Relaxed structures from a DFT study of the 180° domain wall on (10-10) in wurtzite Zn0.833Ca0.167O

They can include metastable forms and reference structures, such as a clean host or a free molecule. Learned potentials proposed many of the starting structures, and made any amorphous part.

The alloy with the wall at one place (Ca18O108Zn90), relaxed in r2SCAN+rVV10:
216
Lattice="10.4455 0 -0.0132 0 9.9489 0.0058 -0.0303 1.6722 25.9586" pbc="T T T"
O 8.303 8.776 0.821
O 3.052 2.221 0.94
O 8.163 5.681 0.875
O 2.939 5.852 0.895
Zn 10.301 8.957 0.948
Zn 10.168 2.432 1.029
Zn 10.194 5.699 0.975
Zn 4.951 5.816 1.028
Zn 5.049 2.31 1.069
O 2.882 9.01 1.074
Zn 4.912 9.011 1.068
O 8.168 2.495 1.196
Zn 7.597 7.279 1.819
O 0.254 0.717 1.929
Zn 2.282 0.73 1.902
O 0.289 4.069 1.919
Zn 7.498 4.162 1.898
O 0.338 7.327 1.938
Zn 2.317 7.346 1.931
Ca 7.688 0.532 1.991
O 5.484 0.672 2.022
Ca 2.494 4.038 1.99
O 5.437 4.089 1.959
O 5.616 7.4 1.963
O 8.217 4.354 3.704
O 3.049 7.148 3.74
O 8.134 7.445 3.719
O 2.897 0.936 3.77
Zn 10.167 4.139 3.784
Zn 5.008 7.305 3.83
Zn 10.118 7.396 3.802
Zn 10.222 0.724 3.886
Zn 4.872 0.81 3.873
Zn 4.943 4.108 3.937
O 8.274 0.577 4.073
O 2.999 4.067 4.135
O 0.344 5.757 4.739
O 0.333 9.003 4.741
O 5.418 2.427 4.825
O 0.271 2.458 4.781
Ca 7.64 2.524 4.768
Zn 7.611 5.861 4.756
Zn 7.462 8.943 4.814
Ca 2.535 8.991 4.835
O 5.404 9.022 4.803
Zn 2.283 2.431 4.879
Zn 2.313 5.721 4.855
O 5.617 5.727 4.857
Zn 10.231 5.749 6.623
O 8.266 5.885 6.584
O 8.209 8.812 6.605
Zn 10.175 8.965 6.577
Zn 4.791 2.395 6.696
Zn 10.283 2.488 6.738
Zn 4.879 5.73 6.699
O 2.916 5.763 6.735
O 2.778 2.358 6.805
O 8.358 2.583 6.791
Zn 4.988 9.06 6.774
O 3.02 9.096 6.995
O 5.609 0.803 7.492
O 0.457 7.392 7.473
Zn 7.498 7.348 7.633
O 0.141 0.695 7.711
Ca 7.839 0.71 7.694
Zn 2.36 4.11 7.681
O 5.284 4.055 7.678
O 0.355 4.153 7.717
Zn 2.405 7.387 7.715
O 5.508 7.355 7.682
Zn 2.17 0.73 7.781
Ca 7.509 4.25 7.809
O 7.999 7.303 9.535
Ca 4.971 0.784 9.602
O 2.916 4.098 9.575
Zn 4.882 4.108 9.629
Zn 10.248 4.076 9.636
O 2.914 7.342 9.622
Zn 4.937 7.318 9.607
Ca 10.221 7.383 9.554
O 2.76 0.775 9.655
Zn 10.177 0.762 9.713
O 8.296 4.15 9.839
O 8.161 0.732 9.89
Zn 2.298 2.486 10.514
Zn 2.36 9.009 10.544
O 0.334 2.413 10.558
Zn 7.63 2.5 10.625
O 5.66 2.609 10.625
Zn 2.382 5.696 10.611
O 5.545 5.709 10.572
O 5.571 8.874 10.619
Zn 7.532 8.921 10.563
O 0.43 5.618 10.674
Zn 7.531 5.742 10.679
O 0.408 9.168 10.7
O 3.034 2.596 12.316
O 8.268 8.782 12.343
Zn 10.188 2.445 12.432
O 2.985 8.841 12.386
Zn 4.996 2.485 12.476
O 8.239 2.563 12.455
O 2.996 5.723 12.478
Zn 4.962 5.71 12.481
O 8.197 5.727 12.544
Zn 10.195 5.695 12.493
Zn 4.946 8.952 12.478
Zn 10.215 8.962 12.528
O 0.41 4.045 13.304
Zn 2.414 4.097 13.375
O 5.552 4.098 13.436
Zn 7.572 4.081 13.398
Zn 2.374 7.312 13.407
O 5.518 7.339 13.409
Zn 7.554 7.351 13.398
Ca 7.755 10.633 13.429
Ca 2.429 10.72 13.363
O 5.332 10.687 13.398
O 0.346 7.331 13.479
O 0.043 10.695 13.506
O 7.648 3.883 15.349
O 2.571 4.049 15.347
O 7.51 7.674 15.313
Zn 5.546 3.999 15.395
O 2.45 7.381 15.395
Zn 5.497 7.504 15.368
Zn 5.51 10.697 15.396
Ca 0.281 4.056 15.491
Zn 0.39 7.412 15.474
Zn 0.305 10.671 15.498
O 2.299 10.751 15.542
O 7.474 10.741 15.591
Zn 3.122 5.712 16.235
O 4.952 2.389 16.32
O 5.168 5.757 16.29
Zn 2.93 9.072 16.312
O 4.907 9.08 16.344
Zn 2.971 2.423 16.398
Ca 7.9 5.793 16.358
O 10.183 9.021 16.386
Zn 8.197 9.139 16.375
O 10.099 2.224 16.528
Zn 8.133 2.36 16.476
O 10.119 5.931 16.473
O 2.379 5.602 18.038
O 2.341 9.187 18.148
Zn 5.557 2.387 18.199
Zn 5.58 9.107 18.221
O 7.546 9.182 18.218
O 2.331 2.384 18.277
Zn 0.433 5.727 18.263
Zn 5.503 5.742 18.288
Zn 0.4 9.108 18.267
Zn 0.361 2.329 18.361
O 7.535 2.448 18.368
O 7.454 5.577 18.503
O 4.851 4.036 18.966
Zn 2.903 4.065 19.116
O 10.265 4.068 19.176
O 5.102 7.454 19.186
Zn 3.006 10.701 19.16
O 4.993 10.729 19.232
Zn 8.158 10.741 19.214
Zn 8.301 4.022 19.261
O 0.141 7.398 19.319
Ca 2.822 7.381 19.301
Ca 8.306 7.426 19.296
O 10.144 10.659 19.265
Ca 5.739 4.027 20.985
O 2.29 4.266 20.976
O 2.312 10.452 20.981
Zn 0.299 4.13 21.125
Zn 5.597 7.46 21.116
Zn 0.351 10.585 21.132
Zn 5.623 10.686 21.141
O 7.626 10.693 21.116
O 7.975 4.036 21.228
Zn 0.398 7.415 21.314
O 7.562 7.391 21.331
O 2.325 7.432 21.461
O 4.866 5.824 21.86
Ca 2.756 2.377 22.047
O 4.987 2.295 22.139
Zn 8.401 2.307 22.076
O -0.008 2.379 22.11
Zn 2.925 5.727 22.099
O 10.132 9.047 22.14
O 5.027 9.078 22.129
Zn 8.144 9.071 22.133
O 10.298 5.733 22.186
Zn 8.312 5.769 22.151
Zn 3.05 9.07 22.164
O 7.597 2.166 23.853
O 7.591 5.89 23.929
Zn 5.595 2.261 23.991
Ca 5.382 5.854 23.985
O 7.572 9.031 23.995
Zn 0.375 9.052 24.017
O 2.35 9.142 24.012
Zn 0.378 2.454 24.121
Zn 0.483 5.708 24.106
O 2.561 5.693 24.091
Zn 5.601 9.159 24.061
O 2.346 2.406 24.204
Zn 8.241 7.426 24.868
O 10.303 7.389 24.938
Zn 2.91 7.511 24.917
Zn 8.267 10.613 24.859
O 10.299 10.707 24.922
Zn 3.068 3.991 24.988
Ca 7.962 4.038 24.964
O 10.27 4.098 25
O 4.94 10.714 25.05
O 5.241 3.908 25.055
O 4.923 7.655 25.054
Zn 2.905 10.702 25.051

The alloy with the wall at one place (Ca18O108Zn90), relaxed in r2SCAN+rVV10:
216
Lattice="10.4455 0 0 0 9.9489 0 0.0961 1.6361 25.9542" pbc="T T T"
O 8.265 2.565 0.943
O 8.298 8.822 0.926
O 2.88 2.442 0.959
Zn 4.918 2.455 0.995
Zn 10.276 2.461 1.01
Zn 5.098 5.692 0.98
Ca 0.133 8.929 0.952
O 2.719 8.988 0.953
Zn 4.84 9.007 1.019
O 3.113 5.737 1.11
Zn 10.232 5.678 1.101
O 8.252 5.723 1.211
O 5.383 0.755 1.819
Ca 7.618 0.686 1.889
Zn 2.359 0.796 1.885
O 5.647 4.037 1.908
Zn 2.36 4.113 1.882
O 5.595 7.384 1.854
O 0.396 4.046 1.998
Zn 7.65 4.073 1.996
Zn 7.612 7.37 1.988
O 0.367 0.898 2.051
Zn 2.483 7.295 2.065
O 0.531 7.129 2.159
O 2.962 0.55 3.71
Zn 4.912 0.704 3.72
O 3.014 4.241 3.697
Zn 4.956 4.167 3.76
Zn 5.051 7.347 3.758
O 8.261 4.125 3.852
Zn 10.237 4.053 3.907
O 8.272 7.347 3.871
O 3.074 7.387 3.949
O 8.331 0.67 3.971
Zn 10.274 0.78 3.956
Zn 10.247 7.308 3.952
O 5.802 9.046 4.382
O 5.183 2.428 4.739
Ca 2.582 2.418 4.846
Zn 2.366 5.722 4.753
O 5.663 5.735 4.759
Zn 7.66 5.728 4.774
Zn 2.303 9.012 4.774
Zn 7.763 8.984 4.782
O 0.326 2.43 4.913
O 0.393 5.681 4.912
O 0.327 9 4.889
Ca 7.473 2.399 4.969
Ca 5.208 9.024 6.483
O 3.086 5.438 6.562
O 2.997 9.19 6.599
Zn 5.055 5.59 6.656
O 8.21 5.679 6.686
Zn 10.319 2.393 6.838
Zn 4.941 2.512 6.762
Zn 10.208 5.711 6.791
O 8.108 8.96 6.776
Zn 10.174 8.993 6.809
O 3.016 2.39 7.038
O 8.383 2.418 6.952
O 5.762 0.923 7.401
Zn 7.569 7.247 7.644
O 0.38 0.682 7.748
Zn 2.397 0.693 7.696
Zn 7.719 0.773 7.699
O 0.351 4.09 7.739
Zn 2.375 4.068 7.728
O 5.693 4.059 7.669
Zn 7.733 4.063 7.707
O 5.421 7.208 7.731
Ca 2.609 7.297 7.654
O 0.295 7.355 7.739
Ca 5.322 0.8 9.573
O 7.596 0.855 9.615
O 7.709 4.022 9.646
O 7.616 7.149 9.573
Zn 0.557 0.728 9.733
O 2.686 0.7 9.702
Zn 0.377 4.071 9.722
O 2.393 4.131 9.686
Zn 5.688 4.1 9.679
Zn 5.61 7.23 9.712
Zn 0.464 7.339 9.72
O 2.453 7.308 9.836
Zn 8.295 2.389 10.521
O 10.3 2.364 10.571
Zn 3.014 2.514 10.568
O 4.997 5.648 10.646
Zn 8.295 5.618 10.559
Ca 8.232 9.005 10.573
O 10.459 9.033 10.626
O 4.978 2.626 10.725
Zn 3.031 5.671 10.707
O 10.282 5.719 10.674
O 5.116 8.836 10.714
Zn 3.1 8.919 10.677
O 7.548 5.459 12.347
O 7.73 2.36 12.423
O 2.318 2.574 12.367
Zn 0.374 2.437 12.488
Zn 5.743 2.418 12.519
Zn 5.599 5.616 12.52
O 2.474 8.89 12.498
Zn 0.512 8.97 12.535
Zn 0.533 5.694 12.553
O 2.507 5.697 12.617
Zn 5.687 9.02 12.614
O 7.652 9.119 12.69
Zn 3.085 4.007 13.435
Zn 8.255 3.974 13.387
O 10.239 4.072 13.437
O 5.136 10.722 13.434
Zn 8.359 10.754 13.446
O 5.062 3.998 13.527
Ca 8.217 7.177 13.505
O 5.163 7.304 13.521
O 10.431 7.343 13.491
Zn 3.149 7.357 13.48
O 10.417 10.676 13.493
Ca 2.924 10.761 13.524
O 7.643 1.009 15.244
O 2.36 3.78 15.243
Zn 0.401 3.967 15.312
O 7.736 4.106 15.281
O 2.519 7.548 15.334
Zn 5.687 10.782 15.318
Zn 5.749 4.037 15.383
Zn 0.543 7.442 15.373
Zn 5.657 7.295 15.469
Zn 0.461 10.66 15.462
O 7.61 7.181 15.57
O 2.411 10.661 15.663
O 5.057 2.418 16.331
O 10.264 2.367 16.323
Zn 8.282 2.511 16.287
Ca 2.912 5.623 16.328
O 5.111 5.624 16.328
O 10.459 5.706 16.291
O 5.197 9.082 16.288
Ca 8.156 9.123 16.335
Zn 3.084 2.371 16.392
Zn 8.396 5.615 16.368
Zn 3.183 9.047 16.405
O 10.391 9.003 16.404
O 7.571 2.531 18.092
Zn 0.555 2.396 18.165
Zn 5.622 2.412 18.23
O 7.668 5.589 18.177
Zn 0.484 5.687 18.244
Zn 5.701 5.66 18.191
O 2.535 2.446 18.285
Zn 0.638 9.033 18.257
O 2.621 9.02 18.31
Zn 5.607 9.067 18.265
O 7.546 9.096 18.406
O 2.437 5.643 18.485
O 10.206 4.014 18.957
O 5.046 7.33 19.011
Zn 8.231 4.025 19.137
Zn 3.059 7.33 19.227
O 0.145 7.367 19.236
O 0.114 10.697 19.188
Zn 3.082 10.727 19.22
Zn 3.179 4.025 19.295
O 5.156 4.054 19.265
Ca 8.36 7.322 19.318
O 5.088 10.734 19.264
Ca 8.335 10.863 19.339
Ca 0.352 4.048 21.085
O 2.561 3.962 21.136
O 7.824 3.998 21.106
Zn 0.524 10.66 21.142
O 2.494 10.751 21.105
Zn 5.777 3.986 21.161
Zn 0.626 7.383 21.17
O 2.663 7.352 21.212
Ca 5.464 7.382 21.197
Zn 5.641 10.732 21.197
O 7.669 7.366 21.397
O 7.59 10.7 21.375
O 10.317 9.002 21.998
O 10.204 2.221 22.125
Zn 3.159 2.382 22.113
Zn 3.093 5.56 22.091
Zn 8.301 5.686 22.12
Zn 3.028 9.143 22.074
Zn 8.312 9.054 22.145
O 5.132 2.417 22.167
O 5.052 5.479 22.198
O 10.28 5.896 22.187
Zn 8.239 2.358 22.259
O 4.968 9.237 22.25
Zn 0.482 2.367 23.948
O 7.667 5.445 23.925
O 2.403 5.508 23.907
Zn 0.412 9 23.913
O 2.372 9.189 23.894
O 2.467 2.378 23.971
Zn 5.71 5.56 24.032
O 7.659 9.182 23.967
Zn 5.668 2.373 24.086
O 7.65 2.377 24.134
Zn 0.445 5.688 24.055
Zn 5.711 9.131 24.053
O 10.325 10.664 24.735
Zn 3.021 3.982 24.926
O 10.393 3.997 24.947
O 5.407 7.333 24.944
Ca 3.018 7.363 24.893
Zn 3.023 10.707 24.893
Zn 8.348 10.681 24.949
O 5.046 4.005 24.99
Zn 8.359 3.988 24.961
Ca 8.121 7.319 24.992
O 10.532 7.376 25.044
O 5.023 10.696 25.012

The alloy with the wall at one place (Ca18O108Zn90), relaxed in r2SCAN+rVV10:
216
Lattice="10.4455 0 0 0 9.9489 0 0.0961 1.6361 25.9542" pbc="T T T"
O 8.268 2.568 0.924
O 8.299 8.802 0.912
Ca 0.136 8.913 0.945
O 2.886 2.424 0.968
Zn 4.919 2.433 1.02
Zn 10.282 2.454 0.992
Zn 5.104 5.681 1.013
O 2.722 8.974 0.961
Zn 4.836 8.992 1.043
O 3.122 5.721 1.133
Zn 10.231 5.668 1.09
O 8.249 5.721 1.196
O 5.388 0.736 1.858
Ca 7.625 0.679 1.851
Zn 2.356 0.782 1.897
O 5.641 4.015 1.945
Zn 2.374 4.093 1.901
O 5.592 7.377 1.895
O 0.362 0.888 2.031
O 0.409 4.038 1.974
Zn 7.645 4.072 1.975
Zn 7.611 7.362 1.989
Zn 2.479 7.281 2.078
O 0.526 7.114 2.151
O 2.954 0.539 3.722
O 3.015 4.199 3.725
Zn 4.906 0.675 3.758
Zn 4.955 4.127 3.805
O 8.273 4.145 3.819
Zn 5.037 7.331 3.804
O 8.317 0.635 3.938
Zn 10.264 0.755 3.932
Zn 10.244 4.051 3.873
O 8.263 7.342 3.871
Zn 10.241 7.292 3.943
O 3.059 7.367 3.96
O 5.747 9.023 4.485
O 5.202 2.385 4.81
Zn 2.38 5.696 4.773
O 5.65 5.707 4.786
Zn 7.645 5.722 4.774
Zn 2.324 8.998 4.804
Zn 7.715 8.971 4.777
O 0.301 2.42 4.881
Ca 2.566 2.385 4.886
Ca 7.499 2.405 4.902
O 0.402 5.662 4.893
O 0.336 8.986 4.858
O 3.089 5.452 6.592
Ca 5.236 9.025 6.618
O 3.002 9.179 6.635
Zn 5.052 5.598 6.691
O 8.187 5.645 6.672
Zn 10.168 5.649 6.747
Zn 10.088 8.993 6.733
Zn 4.963 2.437 6.831
Zn 10.265 2.412 6.792
O 8.044 8.968 6.766
O 8.323 2.437 6.903
O 3.024 2.337 7.061
Ca 2.436 7.294 7.632
O 0.301 0.675 7.664
Zn 2.284 0.668 7.73
Zn 7.717 0.79 7.724
O 5.765 0.901 7.669
O 5.658 4.043 7.725
O 0.417 4.068 7.728
Zn 7.641 4.054 7.731
Zn 7.586 7.221 7.688
O 0.214 7.345 7.654
Zn 2.396 4.034 7.755
O 5.564 7.161 7.796
O 8.267 7.115 9.5
Zn 10.303 0.771 9.599
O 8.32 0.89 9.557
O 3.038 4.088 9.614
Zn 5.027 4.105 9.619
O 8.289 4.059 9.559
Zn 10.247 4.062 9.617
Zn 10.226 7.247 9.569
O 2.676 0.671 9.671
Ca 4.919 0.775 9.7
O 3.019 7.341 9.748
Zn 5.008 7.299 9.709
Zn 2.321 2.455 10.489
Zn 7.701 2.467 10.514
Zn 7.561 5.599 10.504
O 0.491 5.685 10.532
O 0.359 2.415 10.578
O 5.742 2.586 10.629
Zn 2.474 5.684 10.633
Zn 2.221 8.929 10.584
O 0.185 8.965 10.585
Ca 7.871 8.983 10.586
O 5.592 5.68 10.665
O 5.652 8.875 10.654
O 3.11 2.591 12.262
O 8.346 5.466 12.271
O 8.244 2.357 12.411
Zn 10.297 5.623 12.392
O 3.003 8.835 12.362
Zn 10.226 2.325 12.495
Zn 5.072 2.548 12.451
O 2.99 5.691 12.548
Zn 4.999 8.853 12.49
Zn 4.993 5.698 12.571
Zn 10.279 9.107 12.591
O 8.313 9.192 12.734
Zn 7.468 0.841 13.344
Zn 2.367 4.008 13.331
Zn 7.71 3.983 13.329
O 0.343 4.006 13.371
O 0.213 7.318 13.421
Zn 2.334 7.341 13.363
O 5.324 10.689 13.365
O 5.678 4.08 13.466
Ca 7.877 7.2 13.5
O 5.582 7.313 13.514
O 0.481 10.714 13.458
Ca 2.782 10.719 13.461
O 7.48 1.083 15.256
O 2.369 3.825 15.276
Zn 0.36 3.979 15.35
O 7.833 4.153 15.291
O 2.429 7.567 15.303
Zn 5.796 4.069 15.435
Zn 0.43 7.435 15.421
Zn 0.556 10.692 15.439
Zn 5.528 10.793 15.392
Zn 5.7 7.343 15.497
O 7.689 7.262 15.649
O 2.527 10.692 15.659
O 10.263 2.346 16.319
Zn 8.279 2.524 16.261
Ca 2.952 5.674 16.288
O 5.152 5.667 16.331
O 10.45 5.707 16.314
O 5.147 9.077 16.307
Ca 8.209 9.246 16.291
Zn 3.078 2.427 16.409
O 5.046 2.49 16.356
Zn 8.403 5.654 16.402
Zn 3.139 9.022 16.396
O 10.429 9.061 16.396
O 7.583 2.554 18.08
Zn 0.552 2.395 18.167
Zn 5.638 2.434 18.25
O 7.662 5.6 18.203
Zn 5.7 5.677 18.214
O 2.528 2.451 18.302
Zn 0.514 5.688 18.256
Zn 0.641 9.046 18.266
O 2.62 9.023 18.313
Zn 5.623 9.086 18.265
O 7.559 9.152 18.358
O 2.467 5.657 18.457
O 10.22 4.02 18.957
O 5.062 7.354 19.024
Zn 8.244 4.037 19.141
Zn 3.074 7.34 19.231
O 0.148 7.373 19.228
O 0.11 10.702 19.195
Zn 3.091 10.731 19.218
Zn 3.178 4.037 19.294
O 5.157 4.071 19.281
Ca 8.358 7.368 19.272
O 5.096 10.751 19.269
Ca 8.334 10.893 19.344
Ca 0.356 4.043 21.088
O 2.565 3.969 21.139
O 7.831 3.99 21.109
Zn 0.533 10.658 21.143
O 2.504 10.748 21.107
Zn 5.785 3.989 21.175
Zn 0.627 7.381 21.162
O 2.666 7.35 21.211
Ca 5.481 7.381 21.208
Zn 5.642 10.732 21.207
O 7.689 7.37 21.364
O 7.592 10.698 21.377
O 10.327 9 21.997
O 10.209 2.216 22.127
Zn 3.164 2.385 22.112
Zn 3.099 5.565 22.098
Zn 8.309 5.693 22.102
Zn 3.034 9.139 22.078
Zn 8.323 9.052 22.135
O 5.137 2.419 22.178
O 5.059 5.482 22.213
O 10.289 5.896 22.184
Zn 8.243 2.353 22.262
O 4.974 9.234 22.262
Zn 0.494 2.361 23.946
O 7.67 5.447 23.907
O 2.418 5.506 23.918
Zn 0.425 8.995 23.909
O 2.386 9.183 23.902
O 2.479 2.374 23.975
Zn 5.714 5.557 24.049
Zn 0.458 5.687 24.049
O 7.661 9.175 23.954
Zn 5.672 2.368 24.097
O 7.654 2.372 24.137
Zn 5.714 9.126 24.068
O 10.333 10.658 24.729
Zn 3.033 3.977 24.934
Zn 8.366 3.992 24.942
O 10.399 3.995 24.932
Ca 3.026 7.359 24.915
Zn 3.033 10.703 24.9
Zn 8.356 10.669 24.936
O 5.06 3.999 25.012
O 5.417 7.329 24.971
Ca 8.13 7.316 24.98
O 0.094 7.372 25.037
O 5.033 10.691 25.033

The alloy with the wall at one place (Ca18O108Zn90), relaxed in r2SCAN+rVV10:
216
Lattice="10.4455 0 0 0 9.9489 0 0.0961 1.6361 25.9542" pbc="T T T"
O 8.258 2.571 0.935
O 8.287 8.811 0.917
Ca 0.123 8.922 0.943
O 2.875 2.432 0.965
Zn 4.908 2.44 1.009
Zn 10.271 2.46 0.998
Zn 5.089 5.687 1.006
O 2.711 8.981 0.96
Zn 4.827 8.998 1.037
O 3.107 5.729 1.128
Zn 10.221 5.676 1.092
O 8.24 5.727 1.201
O 5.377 0.743 1.848
Ca 7.613 0.684 1.863
Zn 2.349 0.789 1.895
O 5.632 4.021 1.935
Zn 2.365 4.1 1.9
O 5.583 7.382 1.887
O 0.356 0.894 2.033
O 0.401 4.045 1.974
Zn 7.635 4.079 1.982
Zn 7.602 7.368 1.991
O 0.518 7.123 2.148
Zn 2.47 7.289 2.077
O 2.952 0.55 3.719
O 3.013 4.211 3.722
Zn 4.902 0.685 3.751
Zn 4.953 4.139 3.798
O 8.269 4.153 3.824
Zn 5.035 7.342 3.798
O 8.318 0.648 3.946
Zn 10.265 0.766 3.936
Zn 10.241 4.06 3.875
Zn 10.239 7.303 3.943
O 8.261 7.351 3.871
O 3.058 7.378 3.955
O 5.752 9.034 4.472
O 5.201 2.396 4.799
Zn 2.38 5.708 4.771
O 5.651 5.718 4.778
Zn 7.647 5.732 4.779
Zn 2.324 9.008 4.802
Zn 7.72 8.981 4.78
O 0.306 2.431 4.881
Ca 2.569 2.397 4.883
Ca 7.497 2.415 4.912
O 0.402 5.673 4.891
O 0.337 8.996 4.858
O 3.094 5.469 6.588
Ca 5.245 9.039 6.607
O 3.011 9.193 6.629
Zn 5.057 5.612 6.685
O 8.193 5.66 6.676
Zn 10.174 5.665 6.747
Zn 10.094 9.003 6.737
Zn 10.273 2.427 6.793
Zn 4.97 2.454 6.82
O 8.051 8.978 6.768
O 8.334 2.456 6.906
O 3.033 2.352 7.059
O 5.782 0.918 7.646
Ca 2.448 7.31 7.635
O 0.308 0.689 7.661
Zn 2.287 0.681 7.721
Zn 7.733 0.805 7.726
O 0.428 4.084 7.727
O 5.669 4.058 7.715
Zn 7.652 4.069 7.74
Zn 7.591 7.234 7.694
O 0.226 7.356 7.658
Zn 2.405 4.05 7.75
O 5.57 7.177 7.787
O 8.274 7.132 9.505
Zn 10.326 0.786 9.603
O 8.344 0.908 9.555
O 3.055 4.113 9.606
Zn 5.044 4.121 9.61
O 8.302 4.069 9.567
Zn 10.26 4.081 9.615
Zn 10.234 7.26 9.573
O 2.675 0.687 9.661
Ca 4.918 0.799 9.668
Zn 5.022 7.318 9.701
O 3.034 7.36 9.751
Zn 2.349 2.477 10.483
Zn 7.709 2.474 10.521
Zn 7.608 5.611 10.528
O 0.49 5.698 10.547
O 0.384 2.44 10.574
O 5.752 2.594 10.613
Zn 2.469 5.703 10.627
O 5.631 5.697 10.641
Zn 2.234 8.946 10.59
O 5.658 8.907 10.631
O 0.198 8.974 10.583
Ca 7.88 9.006 10.586
O 3.155 2.593 12.247
O 8.389 5.485 12.305
O 8.244 2.355 12.418
Zn 5.114 2.524 12.445
Zn 10.34 5.645 12.433
O 3.013 8.89 12.369
Zn 10.221 2.374 12.47
O 2.99 5.703 12.531
Zn 4.97 5.692 12.506
Zn 4.996 8.932 12.458
Zn 10.27 9.057 12.586
O 8.312 9.132 12.739
Zn 2.388 4.018 13.343
O 0.416 4.007 13.424
Zn 7.731 3.984 13.359
O 5.746 4.108 13.42
O 0.36 7.328 13.437
Zn 2.377 7.367 13.399
O 0.433 10.719 13.407
O 5.483 10.705 13.399
Ca 2.654 10.762 13.442
Zn 7.54 10.767 13.427
Ca 7.71 7.183 13.495
O 5.5 7.332 13.457
O 3.122 3.778 15.136
O 8.325 1.021 15.208
Zn 5.085 3.96 15.244
O 8.272 4.098 15.26
Zn 10.276 4.071 15.347
Zn 4.987 7.476 15.338
O 2.997 7.576 15.251
Zn 10.293 10.789 15.275
Zn 10.355 7.276 15.4
Zn 5.069 10.669 15.403
O 8.397 7.119 15.551
O 3.109 10.654 15.598
O 0.47 2.42 16.24
Zn 7.651 2.508 16.209
O 5.36 5.687 16.235
O 5.677 9.035 16.245
Zn 2.508 2.38 16.314
O 5.616 2.391 16.261
Ca 2.816 5.64 16.291
Zn 7.539 5.587 16.289
O 0.538 5.656 16.255
Zn 2.375 9.049 16.327
O 0.241 9.066 16.309
Ca 7.966 9.101 16.315
O 7.607 2.489 18.142
Zn 0.494 2.402 18.209
O 7.487 5.547 18.209
Zn 0.552 5.672 18.21
Zn 5.633 9.033 18.23
O 2.534 2.42 18.287
Zn 5.61 2.39 18.25
Zn 5.516 5.652 18.254
Zn 0.505 9.044 18.328
O 2.508 9.028 18.299
O 7.601 9.017 18.449
O 2.523 5.635 18.496
O 10.19 4.053 18.944
O 4.979 7.361 19.007
Zn 8.217 4.022 19.113
O 0.144 7.331 19.228
Zn 2.999 7.37 19.226
Zn 3.085 10.699 19.181
O 5.096 10.69 19.246
O 10.502 10.722 19.212
Zn 3.133 3.98 19.316
O 5.109 4.003 19.277
Ca 8.363 7.215 19.302
Ca 8.287 10.811 19.382
O 7.816 3.996 21.103
Ca 0.307 4.053 21.086
O 2.491 10.741 21.084
O 2.514 3.957 21.155
Zn 5.771 3.978 21.168
Zn 0.605 7.377 21.178
O 2.632 7.354 21.218
Ca 5.452 7.388 21.185
Zn 0.522 10.666 21.158
Zn 5.607 10.722 21.205
O 7.657 7.356 21.381
O 7.551 10.695 21.418
O 10.299 9.003 21.99
O 10.188 2.221 22.13
Zn 3.133 2.375 22.112
Zn 3.075 5.56 22.086
Zn 8.275 5.683 22.126
Zn 8.291 9.038 22.141
Zn 3.008 9.14 22.078
O 5.107 2.413 22.169
O 5.037 5.481 22.189
O 10.255 5.899 22.195
Zn 8.222 2.357 22.265
O 4.947 9.225 22.262
O 7.638 5.436 23.924
O 2.401 5.508 23.913
Zn 0.398 8.997 23.908
O 2.358 9.188 23.9
Zn 0.472 2.364 23.95
O 2.457 2.371 23.977
Zn 5.681 5.558 24.034
O 7.644 9.165 23.967
Zn 5.652 2.365 24.089
O 7.633 2.372 24.141
Zn 0.442 5.685 24.053
Zn 5.697 9.12 24.065
O 10.309 10.66 24.728
Zn 3.012 3.977 24.93
O 10.379 3.996 24.937
Ca 3.001 7.363 24.911
Zn 3.016 10.702 24.901
Zn 8.333 10.668 24.94
O 5.037 3.997 25
Zn 8.344 3.985 24.956
O 5.39 7.325 24.963
Ca 8.112 7.307 24.987
O 10.523 7.373 25.037
O 5.016 10.689 25.026
